Relaxed point defects in ZrS2 (P-3m1)

Each is one defect in a periodic cell, named by the atoms that it adds and removes. Nearby atoms may have rearranged, and its site needn't be the most stable one. Unless it was free, the lattice is the bulk crystal's, which may come from another functional.

Sb in place of one S atom (S35SbZr18, charge -1), loosely relaxed in r2SCAN+rVV10:
54
Lattice="11.0232 0 0 5.5116 9.5464 0 0 0 11.7226" pbc="T T T"
S 3.713 2.118 1.415
S 7.322 2.124 1.414
S 5.521 5.304 1.415
S 9.184 5.339 1.43
S 12.877 5.332 1.415
S 7.379 8.467 1.421
S 11.035 8.495 1.421
S 14.686 8.465 1.415
Sb 11.041 2.127 1.854
S 1.798 1.086 4.448
S 5.51 1.078 4.382
S 3.662 4.238 4.43
S 7.369 4.236 4.427
S 5.514 7.446 4.432
S 9.179 7.424 4.396
S 12.87 7.424 4.395
S 9.231 1.092 4.457
S 11.022 4.215 4.459
Zr 3.683 0.01 5.816
Zr 7.347 0.008 5.805
Zr 11.028 6.374 5.84
Zr 5.516 3.191 5.851
Zr 9.18 3.193 5.935
Zr 12.862 3.19 5.927
Zr 3.681 6.365 5.863
Zr 7.353 6.365 5.852
Zr 5.519 9.544 5.931
S 3.704 2.11 7.302
S 7.324 2.102 7.304
S 5.516 5.303 7.299
S 9.193 5.34 7.317
S 12.859 5.335 7.313
S 7.385 8.474 7.306
S 11.024 8.493 7.275
S 14.663 8.48 7.302
S 11.026 2.129 7.361
S 5.518 1.054 10.25
S 7.351 4.248 10.246
S 3.694 4.256 10.238
S 5.521 7.423 10.247
S 9.201 7.433 10.249
S 1.847 1.059 10.256
S 9.189 1.067 10.259
S 11.03 4.251 10.261
S 12.856 7.431 10.254
Zr 3.673 0.005 11.713
Zr 7.365 0.008 11.698
Zr 1.838 3.177 11.691
Zr 5.509 3.187 11.68
Zr 9.187 3.188 11.704
Zr 3.684 6.356 11.682
Zr 7.357 6.364 11.676
Zr 11.025 6.361 11.718
Zr 5.513 9.542 11.689

Sb in place of one S atom (S35SbZr18, charge +1), loosely relaxed in r2SCAN+rVV10:
54
Lattice="11.0232 0 0 5.5116 9.5464 0 0 0 11.7226" pbc="T T T"
Zr 11.165 6.301 0.048
Zr 13.007 9.472 0.013
Zr 5.597 3.11 0.099
Zr 9.17 3.205 0.06
Zr 3.81 6.3 0.069
Zr 7.474 6.337 0.086
S 11.158 8.432 1.449
S 3.844 1.995 1.477
S 7.488 2.036 1.505
S 5.64 5.243 1.514
S 13.004 5.244 1.464
S 9.324 5.264 1.513
S 7.541 8.425 1.471
S 14.821 8.408 1.454
Sb 11.365 1.906 2.064
S 1.53 1.245 4.208
S 5.375 1.156 4.366
S 9.049 1.186 4.427
S 3.526 4.293 4.416
S 7.231 4.294 4.436
S 10.849 4.275 4.429
S 5.376 7.511 4.4
S 9.035 7.481 4.359
S 12.74 7.489 4.357
Zr 3.635 0.017 5.794
Zr 7.232 0.072 5.775
Zr 7.209 6.418 5.837
Zr 10.896 6.414 5.761
Zr 14.57 6.421 5.801
Zr 10.832 0.046 5.889
Zr 5.38 3.26 5.862
Zr 12.702 3.296 5.915
Zr 9.03 3.254 5.964
S 3.501 2.139 7.23
S 7.231 8.62 7.212
S 10.861 8.566 7.235
S 7.179 2.148 7.312
S 10.906 2.174 7.336
S 5.364 5.385 7.292
S 9.062 5.426 7.299
S 12.707 5.412 7.278
S 14.525 8.555 7.276
S 1.957 1.005 10.28
S 5.668 1.02 10.295
S 3.869 4.171 10.32
S 7.495 4.172 10.343
S 5.68 7.301 10.309
S 9.322 7.325 10.292
S 13 7.348 10.303
S 9.382 1.06 10.394
S 11.142 4.09 10.409
Zr 2.036 3.124 11.708
Zr 5.673 9.409 11.678
Zr 9.348 9.464 11.671

Sb in place of one S atom (S35SbZr18, charge +3), relaxed in r2SCAN+rVV10:
54
Lattice="11.0232 0 0 5.5116 9.5464 0 0 0 11.7226" pbc="T T T"
Zr 5.527 9.311 0.006
Zr 5.543 3.082 0.136
Zr 3.697 6.318 0.091
Zr 7.368 6.315 0.105
S 7.464 2.047 1.438
S 3.601 2.07 1.431
S 9.235 5.175 1.433
S 12.856 5.152 1.416
S 11.047 8.426 1.415
S 5.528 5.222 1.518
S 7.44 8.394 1.486
S 14.63 8.387 1.473
Sb 10.989 1.624 2.474
S 1.687 1.238 4.285
S 5.495 1.153 4.324
S 9.296 1.215 4.299
S 9.149 7.495 4.328
S 12.865 7.498 4.331
S 3.629 4.308 4.418
S 7.364 4.307 4.417
S 11.01 4.295 4.434
S 5.498 7.555 4.412
Zr 3.712 0.048 5.744
Zr 11.007 6.446 5.726
Zr 7.272 0.045 5.754
Zr 5.494 3.282 5.829
Zr 7.318 6.442 5.804
Zr 14.704 6.44 5.808
Zr 11.006 0.042 5.997
Zr 9.175 3.356 5.976
Zr 12.839 3.353 5.982
S 3.643 2.133 7.23
S 7.353 2.136 7.229
S 11.002 8.591 7.198
S 11.008 2.191 7.349
S 5.498 5.381 7.278
S 9.189 5.458 7.293
S 12.822 5.463 7.289
S 7.395 8.594 7.258
S 14.624 8.592 7.263
S 3.794 4.194 10.233
S 5.522 1.035 10.281
S 11.039 4.136 10.284
S 7.284 4.197 10.254
S 5.536 7.277 10.312
S 9.179 7.337 10.271
S 12.904 7.326 10.264
S 1.757 0.99 10.353
S 9.3 0.998 10.356
Zr 2.028 3.229 11.513
Zr 9.052 3.224 11.549
Zr 12.86 9.44 11.641
Zr 11.035 6.305 11.713
Zr 9.213 9.444 11.675

Sb in place of one S atom (S35SbZr18, atomic moments summing to 0.6 μB), loosely relaxed in r2SCAN+rVV10:
54
Lattice="11.0232 0 0 5.5116 9.5464 0 0 0 11.7226" pbc="T T T"
Zr 5.516 3.176 0.022
Zr 7.374 6.37 0.008
Zr 11.046 6.377 0.006
S 3.646 2.131 1.408
S 7.371 2.126 1.442
S 12.889 5.28 1.404
S 7.401 8.481 1.434
S 11.053 8.498 1.441
S 14.725 8.469 1.417
S 5.526 5.303 1.451
S 9.22 5.344 1.456
Sb 11.057 2.065 1.886
S 1.788 1.089 4.44
S 5.5 1.069 4.404
S 3.645 4.245 4.428
S 7.356 4.239 4.433
S 9.176 7.429 4.4
S 12.844 7.431 4.41
S 5.495 7.452 4.426
S 9.182 1.076 4.483
S 11.005 4.233 4.467
Zr 3.668 0.005 5.833
Zr 7.332 0.004 5.849
Zr 7.338 6.376 5.848
Zr 5.498 3.199 5.857
Zr 9.165 3.193 5.943
Zr 12.849 3.199 5.928
Zr 11.012 6.377 5.856
Zr 14.691 6.371 5.857
Zr 16.518 9.543 5.929
S 3.679 2.114 7.306
S 7.308 2.119 7.323
S 5.505 5.315 7.296
S 9.166 5.337 7.322
S 12.853 5.333 7.32
S 7.357 8.484 7.309
S 10.997 8.497 7.296
S 14.668 8.477 7.322
S 11.016 2.126 7.359
S 1.879 1.033 10.217
S 3.756 4.261 10.222
S 11.017 4.273 10.238
S 5.556 7.371 10.244
S 5.546 1.067 10.277
S 9.227 1.086 10.3
S 7.355 4.252 10.281
S 9.217 7.422 10.264
S 12.883 7.435 10.267
Zr 1.863 3.194 11.554
Zr 5.546 9.483 11.63
Zr 9.176 3.234 11.701
Zr 3.688 6.354 11.716
Zr 9.211 9.534 11.7
Zr 12.886 9.54 11.716

Sb in place of one S atom (S35SbZr18, charge +2, atomic moments summing to 0.6 μB), loosely relaxed in r2SCAN+rVV10:
54
Lattice="11.0232 0 0 5.5116 9.5464 0 0 0 11.7226" pbc="T T T"
Zr 10.983 6.296 0.013
Zr 5.525 3.093 0.085
Zr 3.667 6.335 0.071
Zr 7.337 6.305 0.08
S 3.583 2.076 1.43
S 12.831 5.165 1.423
S 11.008 8.424 1.424
S 7.327 2.003 1.456
S 5.486 5.226 1.488
S 9.179 5.241 1.466
S 7.358 8.414 1.473
S 14.602 8.406 1.46
Sb 10.678 1.803 2.199
S 9.354 1.206 4.269
S 1.822 1.191 4.407
S 5.541 1.154 4.352
S 3.687 4.311 4.424
S 7.4 4.308 4.404
S 11.076 4.284 4.421
S 5.544 7.525 4.409
S 9.206 7.494 4.362
S 12.899 7.487 4.353
Zr 7.29 0.024 5.79
Zr 3.697 0.087 5.76
Zr 5.544 3.281 5.839
Zr 3.718 6.438 5.83
Zr 7.371 6.437 5.799
Zr 11.059 6.426 5.772
Zr 0.081 0.042 5.948
Zr 9.224 3.34 5.929
Zr 12.912 3.293 5.962
S 7.415 2.139 7.218
S 11.058 8.571 7.227
S 14.688 8.609 7.236
S 3.735 2.16 7.286
S 11.036 2.188 7.327
S 5.546 5.385 7.285
S 9.231 5.43 7.292
S 12.882 5.437 7.302
S 7.431 8.554 7.286
S 3.746 4.209 10.202
S 5.468 1.016 10.275
S 9.221 1.016 10.335
S 10.986 4.107 10.338
S 7.27 4.187 10.291
S 5.482 7.276 10.282
S 9.154 7.346 10.274
S 12.845 7.319 10.266
S 1.735 1.008 10.35
Zr 2.026 3.24 11.529
Zr 12.801 9.439 11.626
Zr 9.052 3.179 11.665
Zr 5.481 9.332 11.674
Zr 9.154 9.452 11.718
